Relaxed structures: amorphous Ag5Se55Te40

A learned potential made each cell by melting and quenching, and DFT then relaxed it at 0 K.

A cell of the glass, with its volume free (Ag4Se55Te40), relaxed in r2SCAN+rVV10:
99
Lattice="14.6904 0 0 0 14.6904 0 0 0 14.6904" pbc="T T T"
Se 10.126 5.952 0.091
Se 6.288 7.91 0.123
Te 12.158 9.859 0.208
Se 0.321 7.581 0.275
Te 9.465 9.268 0.355
Se 11.445 13.453 0.614
Se 10.49 0.923 0.744
Te 0.661 1.338 0.668
Te 1.284 11.285 0.68
Te 14.314 5.309 1.432
Te 3.714 13.602 1.865
Te 3.467 3.017 2.01
Se 7.102 5.1 2.075
Se 7.423 11.751 2.167
Se 13.641 2.131 2.404
Te 11.244 4.237 2.405
Te 4.892 10.752 2.402
Te 6.118 2.523 2.625
Se 2.101 9.93 2.737
Se 14.158 12.415 2.964
Ag 12.642 14.587 3.136
Se 5.534 8.306 3.457
Se 5.269 0.009 3.622
Se 8.837 5.011 3.627
Se 0.322 6.221 3.623
Te 12.915 10.049 3.569
Ag 7.819 13.939 3.635
Se 11.603 7.561 4.084
Te 1.703 12.459 4.36
Te 2.525 4.12 4.488
Te 10.466 13.618 4.481
Se 11.862 3.724 4.781
Te 9.201 7.48 4.809
Te 3.491 8.198 4.907
Se 1.632 0.267 5.039
Se 8.158 1.535 5.021
Te 10.834 11.027 5.167
Se 7.032 11.609 5.521
Ag 13.082 5.9 5.666
Te 3.878 2.438 6.242
Te 6.347 3.727 6.222
Te 4.606 12.002 6.291
Te 10.183 1.753 6.516
Se 0.469 7.346 6.717
Se 14.095 2.487 6.858
Te 5.779 6.481 6.997
Se 4.153 9.591 7.033
Se 0.388 0.358 7.101
Se 13.896 11.774 7.081
Te 2.065 5.437 7.391
Se 8.418 11.698 7.416
Te 11.384 6.329 7.949
Te 8.144 9.06 7.931
Te 9.182 4.388 8.085
Te 12.679 9.736 8.211
Se 11.571 13.651 8.411
Se 0.487 3.751 8.518
Se 6.852 2.874 8.592
Te 1.269 12.002 8.556
Se 9.678 0.325 8.708
Se 0.009 8.414 8.83
Se 7.52 6.361 8.892
Te 6.007 13.671 9.14
Se 4.322 0.861 9.507
Se 13.241 0.077 9.728
Se 5.568 10.397 9.817
Se 12.603 5.25 9.88
Se 9.706 9.253 9.895
Se 3.966 4.302 10.217
Se 3.782 11.853 10.692
Te 14.479 12.812 10.798
Te 5.175 8.085 10.887
Se 2.694 0.196 11.113
Se 2.198 5.508 11.253
Ag 8.064 10.924 11.256
Se 7.215 2.497 11.55
Se 7.054 13.397 11.523
Se 9.308 4.323 11.564
Se 5.623 5.154 11.633
Te 2.056 10.143 11.56
Se 10.709 11.737 11.843
Te 8.801 0.624 12.04
Te 11.257 6.123 12.016
Te 12.507 9.735 12.126
Se 14.162 3.333 12.202
Te 7.478 8.326 12.436
Se 14.635 7.589 12.697
Se 11.813 13.512 12.921
Te 3.782 1.143 13.238
Se 14.057 1.182 13.167
Se 2.111 4.175 13.188
Se 12.503 4.44 13.559
Se 8.553 4.455 13.88
Te 3.547 10.315 13.972
Te 4.65 4.549 14.069
Se 5.099 13.943 14.348
Te 3.834 7.462 14.449
Se 8.325 0.56 14.649
Se 8.285 11.502 14.673

A cell of the glass, with its volume free (Ag6Se55Te40), relaxed in r2SCAN+rVV10:
101
Lattice="14.6886 0 0 0 14.6886 0 0 0 14.6886" pbc="T T T"
Te 3.035 11.027 0.049
Se 6.221 13.236 0.029
Te 2.636 1.704 0.392
Se 6.651 2.683 0.412
Se 9.465 0.691 0.528
Te 1.558 7.165 0.561
Se 13.704 6.531 0.675
Te 12.576 12.779 0.766
Te 9.785 6.333 1.187
Te 0.685 10.166 1.248
Te 5.321 0.695 1.449
Se 11.463 9.973 1.461
Te 12.669 2.458 1.578
Se 10.023 2.595 1.671
Se 4.634 10.041 1.689
Se 0.057 12.644 2.074
Te 9.222 11.073 2.482
Se 3.407 2.746 2.634
Se 3.172 13.236 2.672
Te 5.899 5.429 2.798
Te 7.892 7.475 2.765
Se 11.329 5.454 3.059
Se 1.401 7.042 3.241
Te 10.991 13.312 3.397
Te 12.863 9.182 3.458
Se 7.105 12.869 3.583
Se 4.43 11.547 3.705
Te 0.87 4.617 3.849
Se 8.789 14.589 3.862
Te 13.058 0.907 3.975
Te 2.544 0.7 4.394
Ag 11.615 3.205 4.627
Te 4.355 7.044 4.684
Se 8.22 4.008 4.994
Ag 9.347 6.336 5.165
Se 11.034 8.492 5.193
Se 6.108 0.919 5.269
Se 7.122 9.709 5.258
Se 13.58 11.769 5.382
Te 13.33 5.26 5.651
Te 5.554 3.264 5.87
Se 2.497 8.996 6.197
Se 9.623 2.671 6.326
Te 2.488 2.857 6.408
Se 1.891 13.605 6.459
Te 7.205 12.138 6.561
Se 4.748 12.651 6.613
Se 10.421 10.205 6.693
Se 5.683 6.566 6.806
Se 7.651 8.056 6.758
Te 13.644 13.973 6.772
Se 11.041 14.255 6.932
Se 13.711 3.133 7.104
Te 14.275 9.965 7.067
Ag 7.789 0.486 7.166
Te 10.862 5.986 7.551
Te 2.112 6.924 7.671
Ag 3.788 10.438 7.858
Te 2.238 0.744 8.245
Se 5.989 2.623 8.383
Se 9.979 3.764 8.456
Se 12.005 10.127 8.475
Se 0.04 7.577 8.976
Se 7.564 11.291 9.053
Se 13.835 3.743 9.349
Se 4.413 13.529 9.509
Te 10.525 13.631 9.46
Se 8.652 0.579 9.583
Ag 11.774 7.734 9.575
Se 5.036 4.216 9.767
Se 5.375 11.261 9.864
Te 5.246 7.883 9.972
Se 1.236 4.542 10.062
Te 14.416 13.028 10.106
Te 7.136 5.926 10.183
Se 2.144 10.899 10.242
Se 12.632 0.222 10.323
Se 9.251 7.824 10.685
Se 2.396 2.609 10.946
Te 0.659 9.131 11.171
Te 12.668 5.963 11.605
Te 10.094 4.988 11.868
Te 4.003 14.281 11.939
Se 2.068 7.398 12.33
Te 0.515 1.627 12.43
Te 11.893 10.762 12.406
Se 11.21 2.659 12.516
Te 5.02 8.933 12.544
Se 14.058 12.147 12.539
Se 6.486 14.124 12.568
Te 10.203 12.912 12.67
Se 7.384 10.219 12.788
Se 9.261 1.442 12.906
Se 9.029 8.561 12.927
Se 5.802 3.286 13.019
Se 12.732 7.64 13.579
Te 3.922 4.906 13.683
Se 0.658 3.375 14.258
Se 12.889 0.576 14.557
Te 5.438 6.947 14.681
Ag 8.597 11.979 14.681

A cell of the glass, with its volume free (Ag4Se55Te40), relaxed in r2SCAN+rVV10:
99
Lattice="14.5207 0 0 0 14.5207 0 0 0 14.5207" pbc="T T T"
Te 13.257 11.222 0.131
Se 8.185 9.881 0.332
Te 2.686 10.252 0.359
Te 9.613 13.677 0.383
Se 1.019 12.252 0.561
Se 7.828 5.375 0.727
Se 4.81 7.884 1.243
Te 5.617 2.73 1.369
Se 8.145 3.241 1.742
Te 10.142 8.825 1.787
Te 13.572 8.066 1.86
Se 4.258 13.545 1.995
Ag 5.257 5.453 2.083
Se 11.205 4.847 2.212
Te 1.04 6.131 2.286
Se 8.316 14.446 2.444
Te 6.51 12.515 2.468
Te 13.588 3.818 2.62
Te 6.305 9.239 2.855
Se 0.103 0.298 3.346
Se 1.543 2.161 3.256
Se 10.895 12.713 3.253
Te 12.256 1.297 3.443
Se 9.508 10.731 3.523
Se 2.818 9.849 3.629
Se 5.262 1.62 3.663
Se 13.008 11.941 3.77
Se 12.36 7.555 4.149
Se 6.957 5.445 4.318
Te 3.575 5.134 4.519
Se 4.8 9.223 4.934
Se 1.696 11.408 4.963
Se 2.882 13.418 5.086
Se 9.832 4.635 5.341
Te 5.836 3.49 5.44
Te 1.243 3.719 5.595
Te 8.623 2.188 5.722
Se 6.837 14.461 5.696
Se 9.238 8.241 5.822
Te 13.675 8.94 5.867
Ag 5.389 6.863 6.086
Te 1.529 7.523 6.136
Se 11.983 4.533 6.425
Te 13.233 12.647 6.392
Te 12.773 2.122 6.481
Te 10.348 10.733 6.516
Se 7.827 11.192 6.83
Se 10.879 13.45 6.826
Se 2.836 2.105 6.967
Te 4.24 13.134 7.303
Se 7.798 13.419 7.589
Se 0.975 5.625 7.714
Te 7.686 7.631 7.688
Se 4.463 9.172 8.38
Se 4.954 5.317 8.459
Te 2.378 11.489 8.543
Se 9.284 5.769 8.552
Te 9.635 2.114 8.836
Te 12.528 7.34 8.778
Te 6.855 2.219 8.979
Te 3.39 3.248 9.146
Se 13.132 2.08 9.239
Se 10.951 10.421 9.153
Ag 13.47 11.263 9.241
Se 0.546 13.344 9.201
Se 14.431 8.775 9.655
Te 6.132 10.419 9.862
Te 9.805 12.561 10.138
Se 14.054 3.981 10.222
Ag 1.569 6.754 10.232
Te 4.312 7.034 10.277
Se 12.39 5.624 10.706
Se 8.446 5.819 10.737
Te 4.247 12.005 11.216
Se 2.858 0.825 11.303
Te 8.788 8.499 11.274
Se 6.17 1.741 11.35
Te 10.777 2.542 11.43
Te 1.102 13.531 11.737
Te 12.051 14.239 11.918
Se 4.329 4.967 12.149
Se 8.913 11.266 12.174
Se 12.983 11.697 12.163
Se 11.12 8.274 12.368
Se 1.948 9.506 12.58
Se 0.713 5.777 12.767
Se 2.041 2.502 12.901
Te 6.731 3.869 12.869
Se 8.04 0.233 13.192
Te 6.16 12.406 13.333
Se 9.209 2.451 13.44
Te 14.386 8.135 13.384
Te 6.87 8.118 13.557
Se 10.018 6.615 13.927
Se 13.04 1.108 13.971
Se 4.222 13.962 14.147
Se 0.848 1.135 14.351
Se 11.65 4.989 14.372
Te 2.763 5.656 14.415

A cell of the glass, with its volume free (Ag6Se55Te40), relaxed in r2SCAN+rVV10:
101
Lattice="14.6538 0 0 0 14.6538 0 0 0 14.6538" pbc="T T T"
Se 4.301 2.698 0.003
Se 8.161 6.557 0.064
Ag 3.321 14.624 0.201
Se 7.976 14.643 0.545
Se 14.52 10.012 0.749
Se 11.477 12.843 0.797
Se 11.088 1.834 1.042
Te 0.617 13.929 0.984
Te 1.813 2.465 1.265
Te 9.158 12.165 1.524
Se 5.798 3.174 1.699
Te 13.058 3.394 1.675
Se 4.295 6.341 1.737
Te 13.527 7.831 1.726
Te 2.238 10.22 1.654
Se 1.183 5.087 1.833
Se 9.912 9.499 1.886
Se 5.587 11.794 1.969
Te 6.986 0.976 2.592
Te 5.986 8.05 2.569
Te 4.36 14.112 2.657
Te 8.262 6.444 2.835
Se 12.28 13.849 2.807
Se 2.915 1.969 3.47
Te 1.417 12.743 3.468
Te 2.757 5.619 3.7
Te 11.856 8.5 3.856
Ag 4.486 10.327 3.886
Se 13.465 12.315 4.033
Se 10.846 5.315 4.284
Se 12.57 1.904 4.636
Se 7.199 3.845 4.571
Se 8.017 10.09 4.552
Te 10.121 3 4.806
Te 0.57 9.243 4.794
Se 8.041 13.493 4.924
Se 3.031 8.801 5.428
Se 13.715 7.269 5.523
Se 6.104 2.037 5.688
Se 14.309 3.197 5.709
Te 8.095 6.383 5.817
Se 5.614 7.052 5.769
Te 6.132 11.812 5.782
Te 1.268 1.286 5.93
Se 4.207 13.829 6.055
Se 9.136 8.852 6.169
Se 7.806 0.598 6.474
Se 12.244 10.558 6.893
Se 3.658 3.71 7.208
Se 1.888 5.241 7.347
Se 4.055 9.956 7.419
Se 10.122 3.152 7.491
Te 14.078 12.187 7.6
Se 10.157 11.61 7.676
Se 10.616 13.862 7.678
Se 11.721 4.769 7.869
Ag 12.849 8.083 8.037
Te 5.124 7.674 8.257
Se 4.317 14.521 8.278
Se 0.868 0.48 8.505
Se 10.598 6.783 8.501
Te 5.731 4.549 8.649
Se 0.704 8.781 8.645
Se 7.276 12.818 9.068
Te 13.445 1.647 9.392
Se 3.36 12.708 9.384
Te 1.24 4.126 9.662
Se 0.216 10.917 9.653
Se 8.074 9.188 9.798
Te 5.603 11.098 9.839
Te 11.725 14.209 10.024
Te 2.371 7.754 10.445
Se 8.738 2.435 10.465
Se 13.898 5.348 10.506
Se 9.846 10.437 10.757
Te 4.797 3.799 11.14
Te 2.66 0.677 11.25
Te 7.962 5.201 11.173
Te 10.471 6.407 11.186
Se 8.039 13.545 11.165
Te 6.361 7.747 11.519
Te 6.661 1.038 11.616
Se 12.85 8.58 11.594
Te 0.585 13.253 11.714
Te 10.59 1.732 12.119
Te 0.142 7.181 12.213
Ag 13.51 2.278 12.398
Se 1.569 2.492 12.602
Te 4.101 6.144 12.602
Se 4.471 14.042 12.638
Se 3.843 10.504 13.012
Se 9.517 10.587 13.086
Se 13.62 14.401 13.222
Ag 7.455 8.945 13.804
Ag 2.057 12.216 13.942
Se 13.431 4.385 14.005
Te 6.059 11.404 14.038
Te 9.442 3.272 14.306
Te 10.656 5.943 14.327
Te 11.356 9.071 14.393
Se 3.485 8.653 14.464

A cell of the glass, with its volume free (Ag4Se55Te40), relaxed in r2SCAN+rVV10:
99
Lattice="14.538 0 0 0 14.538 0 0 0 14.538" pbc="T T T"
Ag 3.26 13.991 0.189
Se 12.366 2.681 0.333
Se 11.759 13.548 0.319
Te 2.726 6.834 0.438
Te 0.547 2.94 0.523
Te 4.381 11.46 0.688
Te 3.775 3.131 0.822
Se 8.386 2.565 0.88
Te 6.792 0.62 1.393
Se 7.379 4.62 1.499
Se 6.529 8.204 1.545
Se 11.609 0.908 1.668
Te 11.56 9.888 1.748
Se 14.213 10.363 1.74
Te 0.299 7.12 1.851
Se 10.818 5.969 2.008
Se 8.188 11.582 2.065
Te 14.304 12.919 2.248
Se 3.357 4.981 2.502
Te 3.577 0.928 2.61
Te 8.59 9.148 2.735
Se 2.936 9.461 3.133
Ag 5.416 6.551 3.159
Te 5.972 12.109 3.191
Te 0.912 1.619 3.336
Te 11.914 7.727 3.501
Te 8.669 5.149 3.635
Te 13.126 4.362 3.941
Ag 5.411 9.344 3.963
Se 1.634 7.678 4.053
Te 2.137 11.768 4.308
Se 7.833 1.297 4.446
Se 13.024 13.091 4.462
Te 10.196 13.045 4.786
Se 12.105 2.234 4.975
Te 6.35 3.618 4.958
Te 1.104 14.476 5.64
Se 0.26 5.151 5.679
Se 5.055 6.066 5.728
Se 10.328 10.66 5.701
Se 7.599 12.512 5.663
Se 2.103 3.544 5.852
Te 3.851 0.642 6.072
Se 7.061 9.19 6.059
Se 10.191 2.919 6.249
Te 12.838 10.448 6.246
Se 3.876 11.65 6.264
Se 10.864 6.271 6.563
Se 7.037 6.961 6.642
Te 7.146 0.358 6.744
Te 3.555 9.255 7.215
Se 6.762 3.178 7.391
Se 1.016 9.141 7.483
Se 11.319 14.323 7.595
Se 11.118 4.251 7.901
Se 2.703 4.472 7.947
Se 10.206 8.014 7.94
Se 0.55 12.828 8.07
Te 6.362 10.563 8.417
Se 12.217 9.177 8.501
Te 3.812 0.911 8.88
Se 12.615 1.537 8.935
Te 0.299 4.12 9.013
Se 13.878 6.414 9.122
Te 11.002 12.484 9.186
Se 1.316 0.055 9.356
Te 0.707 10.576 9.629
Se 5.577 13.818 9.571
Se 3.478 10.882 9.74
Se 7.007 8.584 9.795
Se 3.471 6.969 9.995
Se 8.928 1.417 10.105
Se 7.44 4.979 10.128
Te 8.528 13.418 10.306
Se 10.945 6.1 10.765
Te 12.664 1.011 11.346
Te 0.876 7.696 11.294
Te 4.72 8.485 11.501
Te 6.474 3.161 11.606
Se 8.746 6.271 11.621
Se 8.974 10.093 11.619
Te 1.151 4.029 11.739
Se 2.378 1.853 11.942
Te 3.226 12.529 11.851
Se 0.654 12.433 12.074
Te 10.223 2.151 12.182
Se 13.155 8.865 12.214
Se 4.585 4.724 12.561
Se 12.155 5.224 12.581
Se 10.701 11.279 12.78
Se 5.754 6.631 13.234
Se 2.362 8.942 13.19
Te 9.526 13.507 13.332
Se 7.568 9.553 13.445
Te 6.37 12.04 13.356
Se 5.726 0.286 13.585
Te 0.87 0.415 13.705
Ag 0.102 10.524 13.743
Te 12.072 7.356 14.047

A cell of the glass, with its volume free (Ag6Se55Te40), relaxed in r2SCAN+rVV10:
101
Lattice="14.5715 0 0 0 14.5715 0 0 0 14.5715" pbc="T T T"
Te 0.25 7.846 0.157
Se 12.054 4.189 0.298
Te 3.351 12.312 0.692
Se 10.065 3.044 0.879
Ag 6.297 11.636 0.891
Se 13.384 1.18 1.19
Se 6.896 4.772 1.174
Se 9.412 11.252 1.169
Se 12.014 13.786 1.229
Te 2.799 0.404 1.557
Se 8.26 0.429 1.849
Te 5.696 7.115 1.815
Te 12.573 7.553 1.892
Se 2.205 8.938 1.967
Te 0.326 4.187 2.052
Se 2.827 3.655 2.302
Se 8.644 5.197 2.783
Te 0.204 11.722 2.849
Se 6.843 13.464 2.905
Te 6.017 9.899 3.147
Se 3.614 10.7 3.432
Te 10.805 10.781 3.393
Se 4.89 0.04 3.603
Se 7.651 7.228 3.586
Se 1.716 7.441 3.689
Te 0.67 14.21 3.884
Te 8.985 1.899 4.126
Se 14.212 8.331 4.346
Te 5.668 3.996 4.507
Te 11.029 0.108 4.721
Se 13.567 2.415 4.768
Te 11.864 4.565 4.781
Se 9.651 12.435 4.918
Se 10.323 6.961 4.968
Ag 4.332 12.74 5.393
Te 0.824 10.658 5.47
Se 3.816 2.697 5.701
Se 2.12 4.328 5.949
Te 5.456 6.442 5.906
Te 7.777 9.962 6.043
Se 1.708 13.155 6.079
Te 13.746 5.924 6.332
Se 12.908 10.902 6.356
Se 9.369 3.235 6.558
Se 6.392 0.614 6.726
Se 14.017 1.851 7.023
Se 9.617 6.78 7.177
Te 5.827 11.452 7.37
Te 12.783 13.202 7.4
Ag 10.296 0.936 7.485
Se 4.174 9.383 7.471
Te 6.978 3.039 7.637
Se 8.044 13.842 7.687
Te 3.401 5.747 7.77
Ag 7.176 6.712 8.094
Se 9.417 9.532 8.087
Se 0.435 8.412 8.305
Te 13.621 4.018 8.393
Te 3.165 0.655 8.519
Te 1.846 11.141 8.705
Te 12.554 8.71 8.912
Te 10.852 4.822 9.213
Se 9.784 11.652 9.339
Te 5.101 7.966 9.411
Se 3.698 12.967 9.493
Se 11.443 0.276 9.837
Te 14.234 12.642 9.794
Se 7.535 2.632 10.013
Ag 8.711 0.263 10.099
Te 0.974 1.282 10.243
Se 8.436 5.905 10.353
Te 4.476 3.281 10.515
Ag 12.074 10.934 10.611
Se 1.654 7.733 10.705
Se 1.879 3.675 10.765
Te 7.888 10.901 11.027
Se 14.487 6.206 11.16
Se 6.65 13.133 11.361
Se 11.842 4.292 11.529
Te 12.328 7.563 11.527
Se 8.962 7.881 11.533
Te 12.401 1.741 11.707
Se 5.25 5.073 12.041
Se 4.39 1.155 12.115
Se 1.026 11.469 12.441
Te 3.472 10.086 12.729
Se 9.33 0.75 12.813
Se 2.608 13.166 12.866
Se 2.841 7.643 12.981
Se 6.207 9.924 13.418
Te 12.496 10.84 13.378
Se 8.82 2.938 13.461
Se 11.665 13.223 13.523
Te 7.276 7.637 13.787
Te 7.337 13.853 13.769
Te 5.396 2.069 14.239
Se 10.152 9.725 14.199
Se 0.418 5.249 14.333
Se 0.671 0.605 14.433
Te 3.763 4.365 14.441
Se 11.243 6.406 14.545
